Relaxed structures from a DFT study of a free-standing 5.07 nm thick (111) film of Al (Fm-3m); 22 atomic layers

They can include metastable forms, forms that only their symmetry keeps from distorting, and reference structures, such as a clean host or a free molecule. Many lattices were held, and may come from another functional.

A film (22 Al atoms), relaxed in PBEsol:
22
Lattice="2.8202 0 0 1.4101 2.4424 0 0 0 63.4" pbc="T T F"
Al 0 0 7.428
Al 2.82 1.628 9.772
Al 1.41 0.814 12.083
Al 0 0 14.409
Al 2.82 1.628 16.721
Al 1.41 0.814 19.025
Al 0 0 21.338
Al 2.82 1.628 23.641
Al 1.41 0.814 25.947
Al 0 0 28.249
Al 2.82 1.628 30.552
Al 1.41 0.814 32.848
Al 0 0 35.151
Al 2.82 1.628 37.453
Al 1.41 0.814 39.759
Al 0 0 42.062
Al 2.82 1.628 44.375
Al 1.41 0.814 46.679
Al 0 0 48.991
Al 2.82 1.628 51.316
Al 1.41 0.814 53.628
Al 0 0 55.972

A film (22 Al atoms), relaxed in r2SCAN:
22
Lattice="2.8202 0 0 1.4101 2.4424 0 0 0 63.4" pbc="T T F"
Al 0 0 7.446
Al 2.82 1.628 9.771
Al 1.41 0.814 12.08
Al 0 0 14.402
Al 2.82 1.628 16.718
Al 1.41 0.814 19.027
Al 0 0 21.33
Al 2.82 1.628 23.639
Al 1.41 0.814 25.947
Al 0 0 28.245
Al 2.82 1.628 30.548
Al 1.41 0.814 32.852
Al 0 0 35.155
Al 2.82 1.628 37.453
Al 1.41 0.814 39.761
Al 0 0 42.07
Al 2.82 1.628 44.373
Al 1.41 0.814 46.682
Al 0 0 48.998
Al 2.82 1.628 51.32
Al 1.41 0.814 53.629
Al 0 0 55.954
